Relaxed structures from a DFT study of C on O's site in Ga2O3 (C2/m)

They can include metastable forms and reference structures, such as a clean host or a free molecule. Learned potentials proposed many of the starting structures, and made any amorphous part.

A periodic cell (CGa68O101, charge +5, net moment 1 μB), relaxed in HSE06:
170
Lattice="-3.3507 -4.5598 -11.2842 -1.3888 -12.1593 5.641 -10.8679 6.0797 -5.6454" pbc="T T T"
Ga -13.509 1.517 -15.304
O -13.036 -4.58 -13.521
O -13.034 -1.511 -13.538
O -13.035 1.519 -13.527
Ga -10.131 -3.028 -13.012
Ga -10.155 0.032 -12.968
O -9.178 -1.501 -12.697
O -9.194 -4.563 -12.626
Ga -13.421 -6.093 -12.386
Ga -13.387 -3.02 -12.434
Ga -13.372 -0.007 -12.372
O -5.389 -4.541 -11.664
O -11.492 -3.021 -11.734
O -11.501 0.016 -11.668
O -11.492 -6.1 -11.574
O -13.522 -4.586 -11.006
O -13.535 -1.533 -10.969
O -13.546 -7.556 -10.89
O -7.43 -6.064 -10.928
O -7.476 -3.062 -10.918
Ga -11.645 -7.759 -10.45
Ga -11.648 -4.442 -10.437
Ga -11.65 -1.47 -10.33
Ga -11.698 -10.666 -10.247
Ga -5.535 -6.06 -10.226
Ga -5.571 -3.047 -10.244
Ga -11.683 1.491 -10.239
O -3.635 -6.074 -9.937
O -9.779 -1.522 -9.938
O -9.79 1.519 -9.915
O -9.837 -7.564 -9.848
O -9.852 -4.575 -9.827
Ga -8.78 -6.067 -9.726
Ga -8.799 -9.096 -9.59
Ga -8.814 -3.038 -9.617
Ga -8.8 -0.002 -9.626
O -12.049 -3.022 -9.196
O -12.003 -12.165 -9.102
O -12.037 -9.078 -9.116
O -5.91 -4.558 -9.067
O -5.954 -1.545 -9.088
O -12.053 -0.009 -9.075
O -5.924 -7.551 -9.042
O -12.065 2.971 -9.016
O -12.128 -5.73 -8.723
O -8.327 -12.146 -7.83
O -8.277 -9.127 -7.84
O -8.614 -6.012 -7.848
C -13.042 -5.49 -7.845
O -8.427 -3.051 -7.821
O -8.393 -0.025 -7.84
Ga -12.246 -2.472 -7.509
Ga -10.618 -5.872 -7.365
Ga -5.463 -13.646 -7.259
Ga -5.467 -10.612 -7.295
Ga -11.589 -9.058 -7.327
Ga -5.39 -7.588 -7.292
Ga -5.332 -4.553 -7.329
Ga -5.529 -1.561 -7.321
Ga -11.555 0.128 -7.302
Ga -11.575 3.08 -7.245
O -10.585 4.6 -7.074
O -4.467 -12.131 -6.996
O -10.593 -10.587 -7.041
O -4.438 -9.123 -6.975
O -10.502 -7.624 -6.985
O -4.399 -6.08 -7.004
O -4.424 -3.003 -7.004
O -10.753 -1.509 -7.035
O -10.562 1.587 -6.976
Ga -8.681 -13.676 -6.683
Ga -8.685 -10.643 -6.674
Ga -2.513 -3.091 -6.709
Ga -8.781 -1.52 -6.682
Ga -8.66 1.529 -6.706
Ga -8.6 -7.694 -6.619
O -12.813 -5.817 -6.645
Ga -8.445 -4.487 -6.594
O -6.811 -13.683 -5.993
O -6.77 -10.626 -5.973
O -12.913 -9.062 -5.996
O -6.751 -7.571 -6.005
O -6.67 -4.584 -6.008
O -6.818 -1.556 -5.995
O -6.797 1.515 -6.019
O -8.854 -12.149 -5.285
O -8.814 -9.128 -5.263
O -8.816 -6.055 -5.309
O -2.676 -4.55 -5.298
O -8.832 -3.064 -5.283
O -8.86 -0.032 -5.299
O -8.824 3.056 -5.311
O -2.654 -1.5 -5.195
Ga -6.996 -12.18 -4.59
Ga -6.933 -9.143 -4.573
Ga -6.853 -6.111 -4.577
Ga -6.894 -3.024 -4.566
Ga -6.965 -0.025 -4.623
Ga -6.95 3.039 -4.622
Ga -13.066 -7.744 -4.462
O -11.157 -4.569 -4.464
O -5.035 -15.21 -4.288
O -5.072 -12.202 -4.267
Ga -4.106 -10.692 -4.272
O -11.176 -7.608 -4.324
O -4.994 -3.068 -4.251
O -11.18 -1.526 -4.266
O -5.022 -0.028 -4.318
O -4.995 -9.139 -4.188
O -4.945 -6.144 -4.199
O -11.175 1.529 -4.25
Ga -4.058 -13.71 -3.961
Ga -10.178 -9.131 -3.991
Ga -3.929 -7.649 -3.963
Ga -10.181 -6.089 -4.024
Ga -3.992 -4.588 -3.973
Ga -10.194 -3.049 -4.011
Ga -10.187 0.003 -3.997
Ga -10.163 3.046 -4.021
Ga -4.064 -1.541 -3.922
O -7.225 -4.582 -3.467
O -7.251 1.507 -3.485
O -7.313 -10.648 -3.446
O -7.263 -7.614 -3.447
O -7.271 -1.53 -3.423
O -3.277 -10.975 -2.482
O -9.732 -6.087 -2.262
O -3.645 -13.654 -2.155
O -9.7 -9.118 -2.23
O -3.305 -7.781 -2.172
O -3.564 -4.561 -2.184
O -9.737 -3.058 -2.228
O -3.557 -1.508 -2.182
O -3.581 1.522 -2.222
Ga -6.896 -10.625 -1.686
Ga -6.825 -7.608 -1.675
Ga -6.749 -4.595 -1.705
Ga -6.811 -1.527 -1.658
O -5.937 -12.165 -1.426
O -5.791 -9.149 -1.442
O -5.762 -6.13 -1.404
O -11.98 -4.535 -1.447
O -5.833 -3.047 -1.334
Ga -10.052 -7.605 -1.085
Ga -10.077 -4.598 -1.111
Ga -3.902 -5.999 -0.971
Ga -3.911 -3.028 -1.042
Ga -3.922 0.02 -1.04
Ga -4.213 -12.327 -0.865
Ga -4.062 -9.009 -0.777
O -8.149 -4.604 -0.453
O -8.155 -7.604 -0.39
O -2.153 -9.172 -0.326
O -2.051 -6.069 -0.346
O -2.048 -3.025 -0.322
O -4.109 -10.713 0.285
O -10.208 -6.062 0.316
O -4.12 -7.535 0.418
O -4.108 -4.52 0.392
Ga -2.196 -10.533 1.132
Ga -2.201 -7.518 1.128
Ga -2.214 -4.5 1.094
O -6.39 -9.112 1.295
O -6.442 -6.04 1.354
Ga -5.485 -10.653 1.675
Ga -5.499 -7.562 1.718
O -2.472 -12.144 2.089
O -2.58 -9.068 2.233
O -2.568 -6.027 2.226
Ga -2.106 -12.132 3.946

A periodic cell (CGa68O101, charge +4), relaxed in HSE06:
170
Lattice="-3.3507 -4.5598 -11.2842 -1.3888 -12.1593 5.641 -10.8679 6.0797 -5.6454" pbc="T T T"
Ga -13.513 1.512 -15.294
O -13.032 -4.575 -13.519
O -13.032 -1.518 -13.519
O -13.04 1.508 -13.518
Ga -10.142 -2.993 -12.982
Ga -10.167 0.077 -12.947
O -9.186 -1.464 -12.676
O -9.198 -4.535 -12.618
Ga -13.425 -6.084 -12.382
Ga -13.395 -3.023 -12.412
Ga -13.362 -0.018 -12.346
O -5.389 -4.548 -11.676
O -11.501 -3.014 -11.696
O -11.506 -6.083 -11.56
O -11.505 0.013 -11.64
O -13.542 -4.564 -11.014
O -13.566 -7.556 -10.898
O -7.433 -6.065 -10.921
O -7.465 -3.058 -10.929
O -13.544 -1.548 -10.928
Ga -11.657 -7.731 -10.428
Ga -11.67 -4.429 -10.393
Ga -5.569 -3.05 -10.257
Ga -11.695 -10.652 -10.236
Ga -5.537 -6.071 -10.237
Ga -11.683 -1.513 -10.221
Ga -11.68 1.462 -10.216
O -9.829 -7.561 -9.866
O -3.637 -6.078 -9.933
O -9.778 -1.534 -9.907
O -9.785 1.511 -9.915
O -9.844 -4.574 -9.826
Ga -8.775 -6.068 -9.698
Ga -8.795 -9.093 -9.616
Ga -8.79 -3.044 -9.624
Ga -8.797 -0.008 -9.619
O -12.015 -12.144 -9.086
O -12.032 -9.052 -9.104
O -5.926 -7.563 -9.051
O -5.899 -4.564 -9.073
O -12.012 -3.063 -9.079
O -5.937 -1.544 -9.095
O -12.041 -0.033 -9.056
O -12.046 2.954 -9.017
O -12.237 -5.805 -8.79
C -13.139 -5.543 -7.918
O -8.34 -12.119 -7.839
O -8.324 -9.081 -7.848
O -8.605 -5.965 -7.831
O -8.345 -3.043 -7.838
O -8.326 -0.011 -7.848
Ga -5.462 -13.653 -7.275
Ga -5.478 -10.616 -7.313
Ga -11.571 -8.962 -7.318
Ga -5.409 -7.594 -7.295
Ga -10.676 -5.66 -7.325
Ga -5.317 -4.567 -7.335
Ga -11.458 -3.206 -7.299
Ga -5.501 -1.561 -7.328
Ga -11.567 -0.076 -7.285
Ga -11.553 2.988 -7.242
O -10.597 4.551 -7.073
O -4.47 -12.132 -7.007
O -10.608 -10.527 -7.033
O -4.449 -9.126 -6.985
O -10.545 -7.457 -7.001
O -4.389 -6.098 -7.014
O -4.421 -3.016 -6.999
O -10.584 -1.611 -6.991
O -10.583 1.458 -6.989
Ga -8.682 -13.654 -6.703
Ga -8.698 -10.61 -6.691
O -12.958 -5.891 -6.71
Ga -2.505 -3.093 -6.713
Ga -8.677 -1.498 -6.679
Ga -8.677 1.515 -6.697
Ga -8.643 -7.626 -6.641
Ga -8.389 -4.467 -6.604
O -6.815 -13.678 -6.01
O -6.791 -10.61 -5.995
O -12.911 -9.03 -6.004
O -6.779 -7.554 -6.016
O -6.64 -4.578 -5.998
O -6.787 -1.543 -5.989
O -6.795 1.529 -6.009
O -8.86 -12.14 -5.29
O -8.837 -9.092 -5.277
O -8.824 -6.018 -5.302
O -2.671 -4.549 -5.29
O -8.795 -3.067 -5.271
O -8.827 -0.014 -5.282
O -8.837 3.052 -5.302
O -2.662 -1.501 -5.187
Ga -7.011 -12.169 -4.599
Ga -6.96 -9.121 -4.588
Ga -6.873 -6.094 -4.57
Ga -6.947 0.011 -4.601
Ga -6.951 3.057 -4.613
Ga -13.066 -7.751 -4.462
Ga -6.888 -3.007 -4.543
O -11.154 -4.559 -4.439
O -5.041 -15.22 -4.303
O -5.094 -12.197 -4.305
Ga -4.144 -10.673 -4.302
O -11.171 -7.608 -4.321
O -4.976 -6.101 -4.251
O -4.997 -3.043 -4.251
O -11.16 -1.526 -4.272
O -5.011 0 -4.315
O -5.032 -9.123 -4.229
O -11.172 1.528 -4.249
Ga -4.086 -13.705 -3.978
Ga -10.183 -9.134 -3.986
Ga -3.988 -7.619 -3.959
Ga -10.185 -6.085 -4.013
Ga -4.005 -4.568 -3.983
Ga -10.168 -3.044 -4.001
Ga -10.175 0.008 -3.999
Ga -10.167 3.044 -4.001
Ga -4.066 -1.519 -3.917
O -7.317 -10.634 -3.451
O -7.24 -4.561 -3.455
O -7.253 1.534 -3.46
O -7.268 -7.601 -3.437
O -7.26 -1.503 -3.412
O -3.344 -10.963 -2.536
O -3.704 -13.672 -2.175
O -9.727 -9.129 -2.22
O -3.575 -7.621 -2.17
O -9.748 -6.087 -2.247
O -3.58 -4.542 -2.2
O -9.731 -3.054 -2.218
O -3.567 -1.501 -2.176
O -3.585 1.538 -2.232
Ga -6.892 -10.616 -1.684
Ga -6.801 -7.612 -1.662
Ga -6.777 -4.573 -1.69
Ga -6.816 -1.5 -1.638
O -5.929 -12.158 -1.423
O -5.782 -9.159 -1.419
O -5.813 -6.095 -1.368
O -11.989 -4.55 -1.447
O -5.846 -3.028 -1.335
Ga -10.058 -7.612 -1.075
Ga -3.91 -6.04 -1.052
Ga -10.088 -4.593 -1.093
Ga -3.919 -3.034 -1.039
Ga -3.923 0.029 -1.048
Ga -4.2 -12.318 -0.851
Ga -3.961 -8.977 -0.891
O -2.061 -9.201 -0.405
O -8.161 -7.605 -0.386
O -8.17 -4.586 -0.432
O -2.047 -6.094 -0.346
O -2.042 -3.039 -0.33
O -4.09 -10.685 0.277
O -10.213 -6.062 0.328
O -4.091 -7.576 0.415
O -4.105 -4.533 0.37
Ga -2.207 -10.51 1.104
Ga -2.189 -7.521 1.078
Ga -2.217 -4.517 1.071
O -6.404 -9.095 1.318
O -6.44 -6.041 1.362
Ga -5.462 -10.62 1.65
Ga -5.47 -7.56 1.69
O -2.459 -12.141 2.074
O -2.565 -9.058 2.217
O -2.568 -6.036 2.21
Ga -2.1 -12.164 3.935

A periodic cell (CGa68O101, charge +3, net moment 1 μB), relaxed in HSE06:
170
Lattice="-3.3507 -4.5598 -11.2842 -1.3888 -12.1593 5.641 -10.8679 6.0797 -5.6454" pbc="T T T"
Ga -13.507 1.512 -15.294
O -13.024 -4.574 -13.52
O -13.026 -1.517 -13.519
O -13.033 1.508 -13.518
Ga -10.137 -2.994 -12.983
Ga -10.162 0.077 -12.948
O -9.181 -1.464 -12.678
O -9.192 -4.536 -12.621
Ga -13.417 -6.085 -12.385
Ga -13.39 -3.023 -12.414
Ga -13.356 -0.018 -12.347
O -5.384 -4.55 -11.672
O -11.495 -3.012 -11.695
O -11.501 -6.081 -11.562
O -11.499 0.011 -11.639
O -13.536 -4.561 -11.017
O -13.562 -7.554 -10.9
O -7.428 -6.067 -10.926
O -7.461 -3.059 -10.932
O -13.539 -1.549 -10.929
Ga -11.653 -7.731 -10.426
Ga -11.664 -4.43 -10.395
Ga -5.566 -3.052 -10.257
Ga -11.692 -10.653 -10.235
Ga -5.533 -6.071 -10.238
Ga -11.677 -1.515 -10.222
Ga -11.674 1.461 -10.218
O -9.825 -7.562 -9.867
O -3.634 -6.079 -9.93
O -9.773 -1.536 -9.908
O -9.779 1.509 -9.916
O -9.839 -4.576 -9.826
Ga -8.768 -6.071 -9.699
Ga -8.789 -9.094 -9.619
Ga -8.783 -3.046 -9.627
Ga -8.79 -0.01 -9.621
O -12.014 -12.145 -9.085
O -12.031 -9.054 -9.103
O -5.924 -7.564 -9.053
O -5.9 -4.566 -9.072
O -12.007 -3.064 -9.08
O -5.938 -1.546 -9.097
O -12.036 -0.035 -9.058
O -12.042 2.95 -9.019
O -12.228 -5.804 -8.8
C -13.131 -5.545 -7.928
O -8.32 -0.013 -7.85
O -8.333 -12.12 -7.842
O -8.318 -9.081 -7.85
O -8.596 -5.967 -7.832
O -8.339 -3.045 -7.84
Ga -5.457 -13.655 -7.277
Ga -5.473 -10.618 -7.315
Ga -11.567 -8.962 -7.319
Ga -5.406 -7.595 -7.297
Ga -10.673 -5.657 -7.327
Ga -5.313 -4.568 -7.335
Ga -11.453 -3.209 -7.299
Ga -5.498 -1.562 -7.33
Ga -11.562 -0.078 -7.287
Ga -11.547 2.987 -7.244
O -10.59 4.55 -7.072
O -4.463 -12.133 -7.009
O -10.603 -10.526 -7.034
O -4.443 -9.127 -6.988
O -10.54 -7.456 -7.005
O -4.384 -6.1 -7.015
O -4.416 -3.017 -7.001
O -10.578 -1.613 -6.995
O -10.577 1.456 -6.992
Ga -8.676 -13.656 -6.707
Ga -8.692 -10.61 -6.695
O -12.945 -5.891 -6.722
Ga -2.5 -3.092 -6.713
Ga -8.672 -1.5 -6.681
Ga -8.672 1.513 -6.698
Ga -8.638 -7.626 -6.644
Ga -8.382 -4.469 -6.607
O -6.81 -13.678 -6.01
O -6.786 -10.61 -5.996
O -12.904 -9.035 -6.003
O -6.774 -7.555 -6.017
O -6.634 -4.579 -5.998
O -6.783 -1.546 -5.99
O -6.791 1.526 -6.009
O -8.856 -12.14 -5.294
O -8.833 -9.093 -5.281
O -8.819 -6.019 -5.305
O -2.666 -4.552 -5.291
O -8.791 -3.069 -5.276
O -8.824 -0.016 -5.285
O -8.833 3.049 -5.304
O -2.659 -1.508 -5.194
Ga -7.008 -12.171 -4.601
Ga -6.957 -9.121 -4.59
Ga -6.87 -6.095 -4.571
Ga -6.943 0.01 -4.602
Ga -6.947 3.055 -4.613
Ga -13.061 -7.752 -4.462
Ga -6.885 -3.008 -4.544
O -11.149 -4.561 -4.441
O -5.039 -15.221 -4.301
O -5.092 -12.199 -4.306
Ga -4.141 -10.674 -4.309
O -11.165 -7.61 -4.321
O -4.973 -6.102 -4.253
O -4.994 -3.044 -4.252
O -11.154 -1.526 -4.273
O -5.008 -0.001 -4.316
O -5.029 -9.123 -4.231
O -11.168 1.527 -4.249
Ga -4.081 -13.707 -3.981
Ga -10.176 -9.136 -3.987
Ga -3.984 -7.62 -3.962
Ga -10.178 -6.087 -4.013
Ga -4 -4.569 -3.985
Ga -10.162 -3.047 -4.002
Ga -10.169 0.007 -4
Ga -10.161 3.044 -4.002
Ga -4.06 -1.52 -3.92
O -7.317 -10.635 -3.455
O -7.24 -4.562 -3.457
O -7.254 1.533 -3.46
O -7.268 -7.601 -3.44
O -7.26 -1.504 -3.414
O -3.336 -10.967 -2.546
O -3.697 -13.673 -2.178
O -9.719 -9.132 -2.221
O -3.566 -7.62 -2.174
O -9.738 -6.089 -2.248
O -3.572 -4.544 -2.202
O -9.722 -3.055 -2.22
O -3.559 -1.503 -2.179
O -3.578 1.537 -2.233
Ga -6.889 -10.616 -1.687
Ga -6.8 -7.613 -1.663
Ga -6.775 -4.573 -1.69
Ga -6.813 -1.501 -1.641
O -5.926 -12.159 -1.429
O -5.778 -9.159 -1.424
O -5.809 -6.096 -1.373
O -11.982 -4.552 -1.447
O -5.841 -3.029 -1.339
Ga -10.053 -7.613 -1.076
Ga -3.905 -6.041 -1.054
Ga -10.082 -4.594 -1.094
Ga -3.917 0.028 -1.051
Ga -3.913 -3.035 -1.042
Ga -4.196 -12.319 -0.855
Ga -3.955 -8.978 -0.897
O -2.052 -9.199 -0.407
O -8.157 -7.605 -0.385
O -8.166 -4.587 -0.43
O -2.04 -6.094 -0.347
O -2.036 -3.041 -0.331
O -4.082 -10.688 0.269
O -10.209 -6.063 0.328
O -4.085 -7.576 0.41
O -4.099 -4.535 0.366
Ga -2.203 -10.513 1.103
Ga -2.183 -7.523 1.074
Ga -2.212 -4.518 1.068
O -6.401 -9.098 1.317
O -6.436 -6.043 1.362
Ga -5.452 -10.622 1.647
Ga -5.464 -7.562 1.686
O -2.458 -12.144 2.074
O -2.561 -9.057 2.215
O -2.564 -6.037 2.208
Ga -2.098 -12.166 3.935

A periodic cell (CGa68O101, charge +4), relaxed in HSE06:
170
Lattice="-3.3507 -4.5598 -11.2842 -1.3888 -12.1593 5.641 -10.8679 6.0797 -5.6454" pbc="T T T"
Ga -13.473 1.55 -15.24
O -13.028 -4.573 -13.534
O -13.054 -1.528 -13.526
O -13.052 1.514 -13.444
Ga -10.137 -3.019 -13.006
Ga -10.203 0.015 -12.947
O -9.193 -1.493 -12.671
O -9.192 -4.547 -12.639
Ga -13.39 -6.108 -12.453
Ga -13.402 -3.039 -12.425
Ga -13.39 -0.064 -12.341
O -11.514 -3.01 -11.734
O -11.484 -6.077 -11.578
O -5.377 -4.529 -11.614
O -11.533 0.007 -11.623
O -13.509 -7.615 -11.087
O -13.525 -4.617 -10.978
O -7.439 -6.059 -10.89
O -7.455 -3.038 -10.903
O -13.563 -1.555 -10.925
Ga -11.605 -4.423 -10.461
Ga -11.625 -7.748 -10.423
Ga -11.704 -10.682 -10.261
Ga -5.524 -6.051 -10.208
Ga -5.538 -3.017 -10.227
Ga -11.7 -1.512 -10.234
Ga -11.687 1.449 -10.139
O -9.823 -7.579 -9.867
O -3.61 -6.036 -9.905
O -9.82 -4.578 -9.873
O -9.805 -1.542 -9.92
O -9.8 1.518 -9.937
Ga -8.793 -9.099 -9.609
Ga -8.782 -6.079 -9.609
Ga -8.794 -3.046 -9.618
Ga -8.826 -0.014 -9.626
O -12.053 -12.167 -9.084
O -12.094 -9.113 -9.14
O -5.842 -4.523 -9.065
O -12.064 -3.103 -9.137
O -5.902 -1.514 -9.07
O -12.02 3.027 -9.087
O -5.86 -7.567 -9.046
O -12.053 -0.048 -9.03
O -12.367 -6.348 -8.763
C -13.639 -6.3 -8.678
O -8.317 -3.046 -7.859
O -8.346 -0.016 -7.865
O -8.324 -12.136 -7.81
O -8.326 -9.109 -7.844
O -8.316 -6.079 -7.846
Ga -11.601 -9.112 -7.368
Ga -11.607 -3.057 -7.356
Ga -5.459 -13.665 -7.292
Ga -5.476 -10.628 -7.299
Ga -5.412 -7.593 -7.274
Ga -5.394 -4.552 -7.299
Ga -5.432 -1.525 -7.314
Ga -11.566 -0.026 -7.257
Ga -11.571 3.031 -7.288
O -4.451 -12.144 -7.036
O -10.617 -10.614 -7.031
O -10.567 -7.619 -7.028
Ga -11.474 -6.084 -6.963
O -4.42 -6.074 -6.978
O -10.572 -4.553 -7.044
O -4.366 -3.008 -7.035
O -10.602 -1.565 -7.022
O -10.589 1.506 -7.023
O -10.588 4.559 -7.048
O -4.448 -9.138 -6.941
Ga -8.686 -13.663 -6.661
Ga -8.699 -10.612 -6.679
Ga -8.633 -7.6 -6.692
Ga -8.615 -4.554 -6.703
Ga -8.67 -1.53 -6.712
Ga -8.665 1.51 -6.72
Ga -2.588 -3.249 -6.47
O -12.993 -8.974 -6.115
O -6.797 -13.69 -5.997
O -6.791 -10.611 -5.985
O -6.762 -7.603 -5.984
O -6.738 -4.555 -6.014
O -6.748 -1.516 -6.018
O -6.752 1.504 -6.038
O -13.014 -6.09 -5.95
O -8.867 -12.151 -5.275
O -8.847 -9.115 -5.282
O -8.822 -6.075 -5.302
O -8.804 -3.041 -5.311
O -2.76 -1.555 -5.275
O -8.818 -0.014 -5.31
O -8.825 3.027 -5.311
O -2.692 -4.614 -5.177
Ga -7.027 -12.158 -4.6
Ga -6.983 -9.109 -4.583
Ga -6.918 -6.094 -4.602
Ga -6.936 -3.048 -4.606
Ga -6.938 -0.008 -4.635
Ga -6.955 3.046 -4.622
Ga -13.056 -7.616 -4.544
O -5.122 -12.17 -4.396
Ga -4.181 -10.644 -4.341
O -11.158 -7.582 -4.321
O -11.146 -4.582 -4.324
O -5.02 -3.06 -4.281
O -11.157 -1.516 -4.295
O -4.984 0.012 -4.345
O -11.151 1.531 -4.26
O -4.951 -15.12 -4.168
Ga -3.989 -13.6 -4.181
O -5.032 -9.108 -4.162
O -5.013 -6.11 -4.232
Ga -10.163 -3.042 -4.051
Ga -10.193 -9.122 -3.996
Ga -10.129 -6.09 -3.979
Ga -10.159 0.009 -4.025
Ga -10.168 3.062 -4.021
Ga -3.991 -7.6 -3.933
Ga -4.076 -4.583 -3.908
Ga -4.107 -1.534 -3.899
O -7.256 -4.574 -3.461
O -7.239 1.513 -3.483
O -7.285 -10.637 -3.432
O -7.288 -7.603 -3.427
O -7.23 -1.517 -3.444
O -3.293 -11.326 -2.518
O -9.675 -3.056 -2.29
O -9.732 -9.128 -2.229
O -9.708 -6.105 -2.22
O -3.566 -4.522 -2.164
O -3.587 -1.498 -2.165
O -3.6 1.536 -2.174
O -3.551 -7.586 -2.148
Ga -6.813 -10.642 -1.679
Ga -6.805 -7.611 -1.664
Ga -6.777 -4.583 -1.703
Ga -6.796 -1.519 -1.666
O -5.736 -12.17 -1.474
O -5.759 -9.147 -1.401
O -5.803 -6.1 -1.363
O -11.979 -4.548 -1.389
O -5.837 -3.044 -1.346
Ga -10.066 -7.621 -1.062
Ga -10.058 -4.585 -1.13
Ga -3.908 -6.009 -1.012
Ga -3.921 -3.009 -0.993
Ga -3.924 0.022 -0.993
Ga -3.976 -8.896 -0.83
Ga -4.107 -12.103 -0.6
O -2.106 -9.208 -0.421
O -8.155 -7.622 -0.379
O -8.143 -4.608 -0.434
O -2.043 -6.076 -0.32
O -2.03 -3.016 -0.333
O -10.219 -6.082 0.335
O -4.145 -10.543 0.394
O -4.094 -4.52 0.392
O -4.094 -7.521 0.46
Ga -2.177 -10.599 1.119
Ga -2.183 -7.521 1.116
Ga -2.193 -4.51 1.075
O -6.428 -9.071 1.35
O -6.454 -6.043 1.382
Ga -5.517 -10.591 1.742
Ga -5.482 -7.547 1.73
O -2.581 -12.146 2.211
O -2.533 -9.082 2.202
O -2.553 -6.026 2.227
Ga -2.099 -12.158 3.995

A periodic cell (CGa68O101, charge +2), relaxed in HSE06:
170
Lattice="-3.3507 -4.5598 -11.2842 -1.3888 -12.1593 5.641 -10.8679 6.0797 -5.6454" pbc="T T T"
Ga -13.496 1.604 -15.231
O -13.015 -4.567 -13.554
O -13.058 -1.514 -13.527
O -13.068 1.543 -13.434
Ga -10.134 -3.032 -13.006
Ga -10.183 0.004 -12.954
O -9.183 -1.508 -12.677
O -9.199 -4.563 -12.632
Ga -13.404 -6.085 -12.415
Ga -13.405 -3.042 -12.431
Ga -13.395 -0.047 -12.34
O -11.506 -3.001 -11.732
O -11.502 -6.061 -11.551
O -5.384 -4.54 -11.604
O -11.521 0.013 -11.641
O -13.549 -7.586 -11.03
O -13.542 -4.566 -11.043
O -7.452 -6.069 -10.888
O -7.457 -3.052 -10.921
O -13.561 -1.534 -10.937
Ga -11.654 -4.424 -10.438
Ga -11.736 -7.682 -10.285
Ga -11.687 -1.498 -10.251
Ga -11.698 -10.67 -10.248
Ga -5.538 -6.047 -10.205
Ga -5.527 -3.006 -10.232
Ga -11.658 1.489 -10.175
O -3.617 -6.01 -9.89
O -9.838 -4.574 -9.873
O -9.785 -1.533 -9.932
O -9.768 1.521 -9.924
O -9.869 -7.567 -9.841
Ga -8.825 -9.091 -9.623
Ga -8.805 -6.077 -9.612
Ga -8.795 -3.051 -9.63
Ga -8.797 -0.015 -9.633
O -12.02 -12.181 -9.089
O -12.089 -9.147 -9.087
O -5.87 -7.568 -9.06
O -5.849 -4.514 -9.06
O -12.035 -3.067 -9.143
O -5.91 -1.505 -9.082
O -12.025 -0.021 -9.056
O -12.008 3.028 -9.062
O -12.515 -6.393 -8.626
C -13.919 -6.338 -8.313
O -8.333 -9.103 -7.865
O -8.322 -6.075 -7.85
O -8.324 -3.05 -7.863
O -8.33 -0.018 -7.866
O -8.328 -12.15 -7.848
Ga -11.586 -3.068 -7.36
Ga -5.451 -13.675 -7.307
Ga -5.472 -10.637 -7.324
Ga -11.585 -9.119 -7.322
Ga -5.424 -7.591 -7.286
Ga -5.402 -4.543 -7.292
Ga -5.435 -1.514 -7.317
Ga -11.561 -0.024 -7.281
Ga -11.56 3.025 -7.273
O -4.443 -12.151 -7.121
Ga -11.513 -6.113 -7.063
O -10.596 -10.63 -7.026
O -4.45 -9.131 -7.016
O -10.549 -7.638 -6.979
O -4.43 -6.071 -6.986
O -10.572 -4.57 -7.043
O -4.378 -3.006 -7.023
O -10.589 -1.559 -7.038
O -10.574 1.5 -7.015
O -10.575 4.55 -7.006
Ga -8.672 -13.684 -6.706
Ga -8.684 -10.619 -6.711
Ga -8.641 -7.6 -6.694
Ga -8.639 -4.557 -6.696
Ga -8.666 -1.533 -6.71
Ga -8.649 1.506 -6.71
Ga -2.583 -3.217 -6.447
O -6.809 -13.711 -6.033
O -6.816 -10.597 -6.042
O -12.951 -9.055 -6.039
O -6.777 -7.582 -6.004
O -6.748 -4.548 -6.007
O -6.759 -1.527 -6.014
O -6.744 1.502 -6.036
O -12.827 -6.071 -5.781
O -8.854 -12.158 -5.297
O -8.834 -9.116 -5.286
O -8.821 -6.063 -5.287
O -8.808 -3.037 -5.3
O -2.71 -1.581 -5.26
O -8.815 -0.01 -5.311
O -8.817 3.032 -5.298
O -2.697 -4.616 -5.178
Ga -7.022 -12.143 -4.619
Ga -6.974 -9.107 -4.604
Ga -6.932 -6.085 -4.596
Ga -6.936 -3.045 -4.596
Ga -6.929 -0.014 -4.624
Ga -6.928 3.031 -4.627
O -5.151 -12.108 -4.549
Ga -13.024 -7.595 -4.496
Ga -4.147 -10.616 -4.271
O -5.06 -9.07 -4.29
O -5.017 -3.055 -4.274
O -11.149 -1.513 -4.311
O -5.001 -0.009 -4.315
O -11.155 1.547 -4.278
O -4.963 -15.068 -4.177
O -11.128 -7.596 -4.232
O -5.026 -6.098 -4.241
O -11.124 -4.552 -4.243
Ga -4.021 -13.487 -4.06
Ga -10.151 -9.127 -3.976
Ga -4.013 -7.601 -3.967
Ga -10.128 -6.075 -3.959
Ga -10.144 -3.022 -4.008
Ga -10.166 0.02 -4.032
Ga -10.171 3.083 -4.021
Ga -4.077 -4.58 -3.909
Ga -4.07 -1.531 -3.927
O -7.247 1.51 -3.481
O -7.293 -10.629 -3.444
O -7.301 -7.598 -3.434
O -7.261 -4.566 -3.439
O -7.245 -1.522 -3.43
O -3.407 -10.981 -2.638
O -9.707 -9.131 -2.206
O -3.567 -7.621 -2.185
O -9.696 -6.085 -2.188
O -3.58 -4.546 -2.162
O -9.652 -3.035 -2.245
O -3.598 -1.518 -2.169
O -3.61 1.511 -2.222
Ga -6.789 -10.669 -1.686
Ga -6.805 -7.624 -1.674
Ga -6.817 -4.58 -1.664
Ga -6.823 -1.528 -1.643
O -5.767 -12.187 -1.441
O -5.767 -9.153 -1.431
O -5.822 -6.099 -1.368
O -11.968 -4.549 -1.366
O -5.852 -3.049 -1.332
Ga -10.055 -4.559 -1.077
Ga -10.052 -7.613 -1.047
Ga -3.919 -6.06 -1.028
Ga -3.933 -3.026 -0.997
Ga -3.926 0.014 -1.02
Ga -3.906 -12.26 -0.864
Ga -3.941 -9.023 -0.916
O -2.065 -9.17 -0.412
O -8.146 -7.621 -0.374
O -2.046 -6.081 -0.35
O -8.16 -4.576 -0.369
O -2.037 -3.024 -0.336
O -4.091 -10.66 0.281
O -4.09 -7.582 0.394
O -10.221 -6.079 0.364
O -4.111 -4.53 0.387
Ga -2.159 -10.646 1.112
Ga -2.182 -7.571 1.067
Ga -2.205 -4.526 1.065
O -6.391 -9.115 1.324
O -6.441 -6.063 1.371
Ga -5.431 -10.641 1.644
Ga -5.457 -7.577 1.681
O -2.551 -9.117 2.185
O -2.555 -6.057 2.19
O -2.598 -12.156 2.278
Ga -2.081 -12.162 4.033
